Relaxed structures from a DFT study of Ga on Hf's site near the interface of amorphous HfO2 on amorphous InGaZn4O7

They can include metastable forms and reference structures, such as a clean host or a free molecule. Learned potentials proposed many of the starting structures, and made any amorphous part.

A periodic cell (Ga12Hf39In11O157Zn44, charge +1), relaxed in r2SCAN:
263
Lattice="11 0 0 0 11 0 0 0 26.5684" pbc="T T T"
O 4.369 8.607 0.137
O 10.943 7.111 0.536
O 2.934 6.473 0.656
In 1.48 2.49 0.846
O 9.716 9.491 0.847
O 6.761 8.966 0.911
Zn 0.169 10.766 1.048
Zn 7.333 7.106 1.108
O 6.17 5.545 1.318
Zn 5.897 1.785 1.432
O 1.288 4.456 1.472
Zn 2.852 8.358 1.459
O 5.155 10.972 1.527
O 1.845 9.943 1.557
In 7.99 10.504 1.573
O 10.866 1.558 2.016
Zn 4.417 6.009 1.962
Zn 3.32 0.042 2.18
Zn 10.172 7.922 2.166
O 7.804 1.431 2.306
O 2.63 1.849 2.48
Zn 5.537 9.138 2.51
O 5.412 3.228 2.596
O 8.907 4.116 2.661
Zn 6.933 4.36 2.689
Ga 9.306 2.351 2.76
O 8.429 7.247 2.772
O 4.244 7.792 2.872
Zn 1.471 5.157 3.22
O 3.451 5.41 3.608
O 0.119 6.499 3.641
O 7.053 9.947 3.575
Zn 0.988 1.828 3.718
In 3.74 3.204 3.742
O 10.26 9.161 3.901
O 4.003 10.563 4.025
In 9.059 5.696 4.108
Zn 5.801 0.231 4.382
O 1.724 3.512 4.448
Zn 8.21 8.66 4.421
O 9.965 1.869 4.503
O 7.108 4.868 4.619
Ga 3.634 7.04 4.589
O 2.198 8.335 4.579
Zn 10.143 10.93 4.696
Ga 0.408 7.945 4.759
O 5.034 2.046 5.038
O 1.273 0.282 5.098
Ga 2.741 10.015 5.173
Zn 6.373 3.35 5.456
O 8.289 7.185 5.661
O 5.058 7.364 5.71
Zn 1.057 4.667 5.926
O 10.062 4.945 5.854
Zn 9.57 3.054 6.091
Zn 6.543 6.131 6.084
O 8.915 10.404 6.103
O 2.38 6.074 6.278
O 6.021 10.835 6.389
O 0.101 7.928 6.571
Ga 1.19 1.327 6.652
O 7.777 2.413 6.735
Zn 5.381 8.974 6.725
Zn 4.685 1.293 6.774
Ga 7.701 0.497 6.934
O 0.457 2.968 6.939
O 5.367 4.486 6.871
O 3.301 9.468 6.888
In 9.484 6.551 7.311
Zn 10.199 9.557 7.344
O 2.865 1.113 7.406
Zn 3.727 5.282 7.456
Zn 2.011 7.652 7.537
O 0.139 0.265 7.741
O 7.648 5.509 7.961
O 6.367 8.324 8.331
In 6.61 3.632 8.398
O 5.25 2.003 8.519
Ga 2.686 10.439 8.469
Zn 0.662 3.854 8.726
O 10.679 5.524 8.732
O 9.405 8.376 8.731
O 7.728 0.259 8.752
O 3.521 6.874 8.842
O 2.625 4.123 8.873
O 1.505 9.05 8.87
Zn 3.338 2.339 9.211
Zn 4.653 8.341 9.421
Ga 0.279 0.9 9.474
Zn 5.802 0.518 9.606
In 6.753 6.436 9.591
O 4.244 10.242 9.572
O 2.086 0.756 9.845
In 7.71 9.324 9.784
O 10.758 2.575 9.892
O 5.37 4.87 10.019
In 10.923 8.902 10.268
Zn 8.309 1.349 10.429
O 7.399 3.104 10.402
In 3.316 5.47 10.421
O 10.138 10.857 10.416
Ga 10.283 5.866 10.465
O 6.077 7.979 10.841
O 8.436 6.087 10.885
O 4.069 2.109 11.069
O 0.54 7.081 11.052
O 6.954 10.98 11.116
Zn 5.601 3.339 11.343
O 8.939 8.832 11.48
In 3.403 10.995 11.509
Zn 8.425 4.24 11.657
O 10.432 4.53 11.76
Zn 10.812 2.602 11.855
O 1.66 9.803 11.909
O 2.297 4.574 12.07
O 3.743 6.87 12.085
Zn 2.104 7.947 12.051
Zn 9.345 10.596 12.237
O 9.112 1.598 12.311
Zn 2.751 2.646 12.457
Zn 8.284 7.36 12.531
Ga 5.185 7.971 12.54
O 4.753 9.758 12.554
Zn 0.597 5.509 13.026
Zn 6.4 10.776 12.975
O 5.179 4.01 13.144
O 1.002 1.788 13.182
O 6.522 7.042 13.441
O 3.733 0.955 13.491
Zn 3.548 5.163 13.532
O 8.203 4.104 13.59
Zn 1.038 10.789 13.557
O 1.398 7.213 13.688
O 6.582 1.609 13.815
Ga 8.312 2.265 13.886
O 9.546 6.676 13.864
O 10.213 9.982 13.853
Zn 6.484 5.083 14.027
Zn 10.737 8.129 14.339
O 7.232 9.596 14.307
O 2.984 3.249 14.419
Hf 4.859 2.278 14.682
O 0.027 4.36 14.667
O 4.501 8.35 14.727
Zn 4 10.344 14.7
O 2.022 9.921 15.009
Hf 1.186 2.834 15.072
O 9.383 1.528 15.199
Hf 9.28 5.285 15.332
O 3.163 5.843 15.334
Hf 2.576 7.756 15.316
Hf 8.831 10.3 15.424
Hf 6.541 7.901 15.521
O 7.281 5.937 15.633
O 4.794 0.756 16.045
O 5.194 3.84 15.982
O 0.662 7.75 16.116
O 8.23 3.765 16.228
O 8.491 8.361 16.163
O 0.708 1.319 16.385
O 7.601 0.434 16.593
O 10.414 9.916 16.572
O 1.963 3.494 16.855
Ga 1.314 9.89 16.88
O 5.301 6.543 16.994
O 5.891 9.102 17.035
Hf 3.501 4.816 17.074
O 9.758 6 17.129
O 2.902 8.754 17.118
Hf 8.747 2.062 17.22
O 1.711 0.757 17.321
Hf 6.637 4.716 17.383
Hf 10.174 7.974 17.505
Hf 5.847 0.084 17.685
O 10.281 3.548 18.066
Hf 4.451 7.947 18.176
O 7.245 2.847 18.314
O 10.076 1.03 18.387
Hf 0.829 2.4 18.448
O 2.97 6.266 18.372
O 4.898 4.275 18.481
O 0.558 9.25 18.581
O 7.654 5.851 18.756
O 4.654 9.925 18.938
O 8.828 8.662 18.953
O 7.399 0.27 19.079
O 5.038 1.52 19.196
Hf 9.544 5.168 19.218
O 0.17 6.724 19.24
O 2.231 3.784 19.322
Hf 9.26 10.632 19.623
O 5.601 7.456 19.821
Hf 4.153 3.276 20.085
Hf 1.773 5.669 20.118
Hf 7.17 2.023 20.345
Hf 7.633 7.706 20.295
O 0.583 1.993 20.446
O 8.631 3.635 20.36
Hf 1.103 8.87 20.421
O 2.349 10.459 20.46
Hf 4.351 0.007 20.566
O 2.684 7.595 20.676
O 10.898 4.674 20.775
O 8.917 1.134 20.907
O 8.927 6.405 20.96
O 10.82 10.366 21.028
O 5.864 3.446 21.115
O 3.335 1.714 21.192
O 3.554 5.042 21.204
O 8.284 9.527 21.295
O 6.122 0.557 21.466
Hf 9.987 2.759 21.571
Hf 4.66 7.355 21.67
Hf 1.566 0.806 21.837
O 4.67 9.449 21.866
O 10.927 7.983 22.039
O 6.668 7.987 22.161
O 1.368 5.92 22.322
Hf 10.167 5.91 22.511
O 5.731 5.885 22.642
O 7.82 2.559 22.675
Hf 6.544 10.043 22.727
Hf 9.85 9.862 22.837
O 10.819 1.167 22.938
O 1.679 3.209 22.902
O 1.633 9.727 22.912
Hf 6.501 4.071 23
Hf 2.897 4.648 23.143
O 10.263 3.942 23.219
O 3.551 7.277 23.361
Hf 1.522 7.715 23.427
O 8.243 5.482 23.468
O 4.58 3.48 23.635
O 8.251 10.877 23.565
O 2.38 0.988 23.762
O 8.822 8.251 23.763
Hf 7.077 7.082 24.1
O 5.694 0.597 24.244
Hf 0.491 2.477 24.499
O 10.944 6.726 24.461
O 6.028 8.896 24.507
Hf 7.73 1.5 24.66
O 10.781 9.663 24.693
Hf 4.047 1.879 24.867
Zn 9.095 4.142 24.92
O 2.435 5.66 24.856
O 7.146 3.564 24.994
Hf 1.828 10.436 24.953
O 9.518 2.084 25.118
O 2.138 8.426 25.244
O 5.576 6.111 25.255
Hf 3.882 7.155 25.471
O 2.354 2.92 25.559
Hf 9.839 8.098 25.633
O 10.942 4.112 25.741
O 3.628 0.022 25.777
O 8.173 7.014 25.907
O 0.808 0.863 26.034
Hf 5.529 10.179 26.08
O 7.258 0.391 26.321
Zn 5.88 4.398 26.284
O 5.064 2.608 26.402
Hf 1.077 5.625 26.412

A periodic cell (Ga12Hf39In11O157Zn44, charge -1), relaxed in r2SCAN:
263
Lattice="11 0 0 0 11 0 0 0 26.5684" pbc="T T T"
O 4.396 8.599 0.188
O 10.977 7.094 0.569
O 2.96 6.466 0.685
In 1.455 2.495 0.836
O 6.794 8.943 0.914
O 9.727 9.473 0.872
Zn 0.174 10.753 1.035
Zn 7.351 7.077 1.099
O 6.178 5.524 1.328
Zn 5.922 1.764 1.415
O 1.303 4.456 1.48
Zn 2.849 8.341 1.466
O 5.172 10.954 1.545
O 1.848 9.929 1.567
In 8.005 10.489 1.586
O 10.856 1.547 2.026
Zn 4.432 6.002 1.976
Zn 3.326 0.04 2.154
Zn 10.177 7.911 2.17
O 7.806 1.412 2.337
O 2.623 1.843 2.471
Zn 5.543 9.11 2.482
O 5.42 3.197 2.598
O 8.905 4.104 2.674
Zn 6.931 4.34 2.691
Ga 9.305 2.34 2.774
O 8.434 7.237 2.776
O 4.253 7.778 2.9
Zn 1.478 5.155 3.219
O 3.458 5.395 3.621
O 7.043 9.933 3.576
Zn 0.991 1.82 3.706
In 3.736 3.19 3.727
O 0.12 6.483 3.661
O 10.258 9.153 3.905
O 3.978 10.578 4.021
In 9.049 5.694 4.11
Zn 5.782 0.216 4.363
Zn 8.208 8.666 4.428
O 9.962 1.867 4.518
O 1.721 3.501 4.452
O 7.095 4.87 4.619
Ga 3.625 7.028 4.605
O 2.189 8.331 4.57
Zn 10.141 10.925 4.696
Ga 0.403 7.938 4.765
O 5.025 2.038 5.03
O 1.252 0.277 5.087
Ga 2.724 10.015 5.16
Zn 6.358 3.347 5.444
O 8.276 7.188 5.656
O 5.04 7.356 5.738
Zn 1.044 4.675 5.916
O 10.045 4.949 5.856
Zn 9.553 3.059 6.095
Zn 6.529 6.128 6.088
O 8.893 10.389 6.082
O 2.368 6.086 6.268
O 5.997 10.83 6.378
Ga 1.167 1.343 6.63
O 0.089 7.936 6.573
O 7.756 2.413 6.714
Zn 4.665 1.294 6.764
O 5.325 4.474 6.848
Zn 5.343 8.973 6.753
Ga 7.682 0.495 6.904
O 0.446 2.986 6.931
O 3.274 9.466 6.876
In 9.457 6.566 7.31
Zn 10.188 9.57 7.348
O 2.84 1.114 7.372
Zn 3.71 5.305 7.468
Zn 2.003 7.675 7.542
O 0.087 0.304 7.71
O 7.598 5.532 7.932
In 6.554 3.65 8.39
O 6.326 8.345 8.355
O 5.207 2.004 8.514
Ga 2.666 10.458 8.452
O 7.713 0.267 8.716
Zn 0.645 3.875 8.719
O 10.649 5.535 8.714
O 9.38 8.386 8.717
O 3.497 6.91 8.841
O 1.46 9.092 8.846
O 2.603 4.148 8.864
Zn 3.312 2.365 9.22
Ga 0.25 0.926 9.45
Zn 4.632 8.365 9.507
O 4.21 10.265 9.546
Zn 5.777 0.509 9.579
In 6.706 6.452 9.579
O 2.058 0.787 9.811
In 7.689 9.328 9.791
O 10.744 2.602 9.877
O 5.319 4.883 9.973
In 10.897 8.92 10.27
Zn 8.27 1.385 10.359
O 7.353 3.14 10.359
In 3.274 5.504 10.429
Ga 10.261 5.901 10.446
O 10.116 10.861 10.367
O 8.411 6.127 10.837
O 6.079 7.965 10.882
O 0.546 7.101 11
O 4.009 2.151 11.089
O 6.948 10.99 11.066
Zn 5.568 3.373 11.351
In 3.353 0.052 11.511
O 8.921 8.849 11.48
Zn 8.382 4.296 11.622
O 10.396 4.575 11.739
Zn 10.791 2.661 11.852
O 1.612 9.874 11.92
O 3.707 6.923 12.037
O 2.245 4.636 12.07
Zn 2.098 8.023 12.05
O 9.079 1.642 12.186
Zn 9.333 10.648 12.195
O 4.734 9.782 12.395
Zn 2.7 2.72 12.48
Zn 8.192 7.375 12.515
Ga 5.113 8.009 12.618
Zn 6.321 10.782 12.909
Zn 0.531 5.613 13.015
O 5.109 4.097 13.091
O 0.963 1.898 13.21
O 3.655 0.917 13.518
O 8.119 4.12 13.52
Zn 3.496 5.25 13.542
O 6.45 7.037 13.485
O 6.446 1.656 13.59
O 1.359 7.307 13.645
Zn 1.019 10.895 13.565
Ga 8.182 2.291 13.717
O 9.501 6.697 13.796
O 10.202 10.029 13.798
Zn 6.439 5.039 14.103
Zn 10.675 8.177 14.241
O 7.138 9.606 14.249
O 3.011 3.28 14.413
Hf 4.818 2.286 14.64
O 4.394 8.449 14.649
O 0.018 4.518 14.674
Zn 3.969 10.406 14.822
O 9.104 1.39 14.974
Hf 1.16 3.011 15.136
O 1.933 10.144 15.173
O 3.111 5.96 15.325
Hf 8.723 10.299 15.322
Hf 9.319 5.45 15.431
Hf 2.437 7.891 15.421
Hf 6.506 7.856 15.532
O 7.312 5.916 15.666
O 5.306 3.878 15.867
O 4.872 0.805 16.033
O 0.492 7.668 16.01
O 8.489 8.333 16.071
O 8.414 3.791 16.179
O 0.281 1.678 16.284
O 10.36 10.009 16.508
O 7.695 0.364 16.681
Ga 0.994 10.855 16.718
O 2.059 3.582 16.872
O 5.301 6.541 16.926
Hf 9.007 2.029 17.046
Hf 3.619 4.89 17.006
O 5.875 9.107 16.976
O 2.891 8.519 17.211
O 9.767 6.076 17.272
Hf 6.744 4.549 17.386
Hf 10.178 8.104 17.481
Hf 5.929 0.074 17.712
O 1.948 0.697 17.995
O 10.331 3.55 18.105
O 7.387 2.702 18.199
Hf 4.492 7.923 18.178
O 10.065 1.016 18.446
O 4.968 4.145 18.406
Hf 0.963 2.34 18.474
O 3.099 6.152 18.458
O 7.644 5.675 18.774
O 0.101 9.406 18.785
O 8.639 8.6 18.858
O 4.724 9.877 18.935
O 7.404 0.117 19.149
O 5.133 1.477 19.21
Hf 9.572 5.095 19.221
O 0.383 6.85 19.349
O 2.289 3.717 19.414
Hf 9.346 10.525 19.618
O 5.651 7.386 19.849
Hf 4.205 3.21 20.064
Hf 1.874 5.638 20.137
Hf 7.227 1.919 20.261
Hf 7.659 7.674 20.317
O 8.648 3.565 20.363
Hf 1.059 8.756 20.385
O 0.608 1.951 20.511
O 2.393 10.306 20.541
Hf 4.361 10.938 20.551
O 2.748 7.555 20.713
O 10.929 4.666 20.781
O 8.947 1.052 20.922
O 8.989 6.379 20.941
O 5.935 3.365 21.097
O 10.894 10.324 21.13
O 3.355 1.644 21.165
O 3.663 5.021 21.22
O 8.384 9.441 21.315
O 6.139 0.514 21.481
Hf 10.001 2.68 21.57
Hf 4.692 7.317 21.668
Hf 1.584 0.704 21.814
O 4.7 9.408 21.883
O 10.975 7.942 22.083
O 6.695 7.972 22.198
O 1.437 5.886 22.346
Hf 10.243 5.853 22.472
O 7.908 2.506 22.733
O 5.793 5.843 22.675
Hf 6.547 10.029 22.752
Hf 9.873 9.833 22.869
O 10.861 1.131 22.975
O 1.79 3.237 22.968
Hf 6.568 4.011 22.96
O 1.69 9.682 23.011
O 10.336 3.888 23.217
Hf 3.013 4.66 23.159
O 3.61 7.234 23.393
Hf 1.583 7.682 23.447
O 8.313 5.448 23.452
O 4.664 3.433 23.639
O 8.268 10.835 23.595
O 2.383 0.969 23.78
O 8.854 8.212 23.802
Hf 7.117 7.031 24.093
O 5.724 0.54 24.259
Hf 0.566 2.455 24.473
O 0.009 6.686 24.504
O 6.032 8.841 24.545
Hf 7.789 1.488 24.67
O 10.796 9.643 24.747
Hf 4.064 1.85 24.858
Zn 9.156 4.111 24.9
O 2.518 5.629 24.898
O 7.195 3.551 24.995
Hf 1.85 10.401 24.982
O 9.566 2.061 25.144
O 5.615 6.092 25.286
O 2.172 8.385 25.286
Hf 3.937 7.15 25.495
O 2.412 2.88 25.594
Hf 9.873 8.052 25.641
O 0.005 4.078 25.757
O 3.661 10.994 25.786
O 8.212 6.955 25.923
O 0.837 0.847 26.059
Hf 5.561 10.159 26.078
Zn 5.912 4.37 26.266
O 7.273 0.387 26.35
O 5.106 2.578 26.391
Hf 1.113 5.624 26.399

A periodic cell (Ga12Hf39In11O157Zn44, net moment 1 μB), relaxed in r2SCAN:
263
Lattice="11 0 0 0 11 0 0 0 26.5684" pbc="T T T"
O 4.383 8.59 0.148
O 10.961 7.096 0.564
O 2.94 6.461 0.654
In 1.508 2.497 0.802
O 6.77 8.952 0.924
O 9.724 9.482 0.881
Zn 0.173 10.771 1.03
Zn 7.336 7.091 1.116
O 6.17 5.531 1.328
Zn 5.912 1.766 1.409
Zn 2.845 8.351 1.445
O 1.314 4.452 1.45
O 5.161 10.957 1.538
O 1.837 9.934 1.575
In 7.995 10.496 1.584
O 10.881 1.568 1.997
Zn 4.422 6.017 1.963
Zn 3.321 0.037 2.164
Zn 10.184 7.926 2.18
O 7.819 1.425 2.316
O 2.641 1.853 2.451
Zn 5.535 9.131 2.511
O 5.44 3.195 2.604
Ga 9.322 2.35 2.746
O 8.918 4.116 2.658
Zn 6.944 4.346 2.686
O 8.437 7.247 2.777
O 4.236 7.792 2.879
Zn 1.48 5.156 3.196
O 3.46 5.405 3.606
O 7.048 9.947 3.583
Zn 1 1.829 3.69
In 3.749 3.2 3.722
O 0.134 6.497 3.65
O 10.263 9.161 3.914
O 3.995 10.578 4.025
In 9.065 5.698 4.103
Zn 5.794 0.237 4.377
O 1.731 3.511 4.432
Zn 8.215 8.669 4.422
O 9.977 1.876 4.495
O 7.113 4.874 4.613
Ga 3.627 7.036 4.599
O 2.2 8.344 4.582
Zn 10.151 10.937 4.695
Ga 0.414 7.947 4.768
O 5.032 2.053 5.039
O 1.272 0.292 5.089
Ga 2.738 10.025 5.171
Zn 6.374 3.356 5.447
O 8.292 7.196 5.657
O 5.058 7.373 5.714
O 10.067 4.955 5.848
Zn 1.065 4.678 5.904
Zn 9.574 3.063 6.079
Zn 6.545 6.138 6.074
O 8.916 10.414 6.098
O 2.388 6.091 6.26
O 6.016 10.844 6.389
Ga 1.19 1.344 6.639
O 0.106 7.946 6.581
O 7.777 2.425 6.719
Zn 5.369 8.982 6.739
Zn 4.682 1.307 6.774
Ga 7.699 0.51 6.919
O 0.463 2.988 6.927
O 5.362 4.497 6.855
O 3.289 9.476 6.89
In 9.482 6.569 7.302
O 2.861 1.123 7.391
Zn 10.196 9.577 7.354
Zn 3.73 5.305 7.454
Zn 2.021 7.68 7.542
O 0.137 0.289 7.734
O 7.64 5.532 7.94
O 6.357 8.357 8.348
In 6.592 3.658 8.394
O 5.236 2.021 8.52
Ga 2.682 10.462 8.471
O 7.735 0.281 8.735
Zn 0.675 3.889 8.711
O 10.694 5.562 8.711
O 9.402 8.399 8.742
O 3.529 6.912 8.832
O 2.635 4.157 8.858
O 1.503 9.074 8.887
Zn 3.332 2.37 9.221
Ga 0.281 0.935 9.466
Zn 4.653 8.375 9.47
Zn 5.791 0.528 9.591
In 6.734 6.474 9.562
O 4.232 10.269 9.573
O 2.088 0.788 9.832
In 7.716 9.354 9.808
O 10.791 2.617 9.881
O 5.363 4.9 9.989
In 10.917 8.936 10.282
Zn 8.288 1.375 10.391
O 7.385 3.143 10.377
In 3.322 5.51 10.417
Ga 10.274 5.916 10.435
O 10.148 10.885 10.404
O 8.429 6.151 10.841
O 6.102 7.995 10.869
O 4.035 2.167 11.09
O 0.541 7.112 11.056
O 6.942 10.998 11.085
Zn 5.598 3.371 11.353
In 3.386 0.055 11.527
O 8.952 8.898 11.513
Zn 8.407 4.309 11.618
O 10.413 4.584 11.724
Zn 10.811 2.668 11.85
O 3.731 6.943 12.045
Zn 2.126 8.05 12.041
O 1.636 9.895 11.961
O 2.281 4.645 12.052
O 9.105 1.648 12.208
Zn 9.427 10.665 12.265
Zn 2.718 2.71 12.481
Zn 8.226 7.406 12.5
O 4.752 9.797 12.501
Ga 5.166 8.015 12.577
Zn 0.62 5.626 12.937
Zn 6.382 10.791 12.945
O 5.164 4.121 13.1
O 0.964 1.898 13.236
O 3.663 0.962 13.515
O 8.172 4.144 13.542
Zn 3.529 5.226 13.541
O 6.5 7.088 13.484
O 6.452 1.69 13.582
Ga 8.19 2.295 13.724
O 1.403 7.328 13.665
Zn 1.075 10.894 13.661
O 9.502 6.731 13.802
O 10.246 10.031 13.904
Zn 6.461 5.1 14.085
Zn 10.698 8.164 14.261
O 7.194 9.658 14.338
O 3.039 3.316 14.39
Hf 4.831 2.331 14.647
O 0.081 4.576 14.599
O 4.475 8.433 14.713
Zn 4.016 10.42 14.767
O 9.088 1.371 14.978
Hf 1.147 3.034 15.094
O 2.036 10.074 15.151
Hf 9.291 5.369 15.308
O 3.133 5.957 15.325
Hf 2.535 7.885 15.332
Hf 8.79 10.299 15.431
Hf 6.548 7.901 15.557
O 7.308 5.948 15.669
O 5.297 3.909 15.915
O 4.905 0.821 16.015
O 0.566 7.857 16.044
O 8.347 3.766 16.155
O 8.558 8.354 16.154
O 0.062 2.084 16.385
O 10.467 10.125 16.727
O 7.731 0.388 16.756
O 2.104 3.584 16.838
O 5.279 6.61 16.935
Hf 9.03 2.073 17.028
Hf 3.609 4.934 17.041
O 5.924 9.134 17.041
O 9.804 5.968 17.136
Ga 1.453 10.154 17.109
O 2.892 8.745 17.156
Hf 6.745 4.599 17.394
Hf 10.269 7.925 17.562
Hf 5.907 0.118 17.704
O 1.978 0.721 17.852
Hf 4.473 7.986 18.179
Hf 0.993 2.338 18.334
O 7.403 2.794 18.267
O 10.21 3.446 18.325
O 10.13 0.816 18.363
O 4.977 4.259 18.439
O 3.035 6.281 18.428
O 0.652 9.137 18.624
O 7.661 5.818 18.756
O 4.657 9.954 18.925
O 8.841 8.591 18.953
O 7.323 0.142 19.201
O 5.128 1.551 19.209
Hf 9.555 5.112 19.246
O 0.18 6.638 19.212
O 2.271 3.794 19.343
Hf 9.191 10.544 19.659
O 5.601 7.436 19.829
Hf 4.179 3.282 20.054
Hf 1.788 5.642 20.137
Hf 7.181 2.027 20.295
Hf 7.635 7.652 20.295
O 0.599 1.979 20.422
O 8.568 3.692 20.505
Hf 1.14 8.886 20.499
Hf 4.39 0.017 20.569
O 2.402 10.423 20.6
O 8.953 1.178 20.805
O 10.899 4.674 20.827
O 2.671 7.552 20.773
O 8.927 6.39 20.996
O 10.793 10.329 21.037
O 5.882 3.436 21.113
O 3.372 1.732 21.154
O 3.579 5.012 21.246
O 8.29 9.492 21.325
O 6.134 0.569 21.509
Hf 10.031 2.759 21.528
Hf 4.677 7.315 21.686
Hf 1.585 0.868 21.812
O 4.718 9.426 21.839
O 10.953 7.903 22.054
O 6.687 7.946 22.175
O 1.394 5.84 22.365
Hf 10.166 5.878 22.53
O 7.814 2.479 22.732
O 5.753 5.854 22.677
Hf 6.571 10.015 22.714
O 1.671 3.098 22.841
O 10.827 1.139 22.944
Hf 9.913 9.811 22.878
Hf 6.529 4.024 22.992
O 1.518 9.659 22.957
O 10.277 3.894 23.241
Hf 2.888 4.541 23.15
O 3.609 7.336 23.398
Hf 1.564 7.638 23.437
O 8.263 5.439 23.5
O 4.603 3.428 23.626
O 8.287 10.826 23.578
O 2.46 0.9 23.73
O 8.874 8.187 23.771
Hf 7.095 7.051 24.105
O 5.71 0.564 24.272
Hf 0.457 2.457 24.49
O 10.98 6.693 24.506
O 6.068 8.877 24.52
Hf 7.752 1.465 24.646
O 2.467 5.65 24.831
O 10.748 9.687 24.782
Hf 4.064 1.825 24.855
Zn 9.091 4.115 24.944
Hf 1.827 10.401 24.944
O 7.146 3.529 25.018
O 9.524 2.056 25.164
O 5.599 6.096 25.281
O 2.131 8.396 25.265
O 2.352 2.92 25.475
Hf 3.911 7.141 25.476
Hf 9.856 8.073 25.658
O 10.948 4.099 25.755
O 3.631 10.992 25.799
O 8.186 6.998 25.927
O 0.84 0.863 26.029
Hf 5.545 10.159 26.081
O 7.252 0.386 26.346
Zn 5.875 4.371 26.288
O 5.023 2.599 26.418
Hf 1.088 5.63 26.384
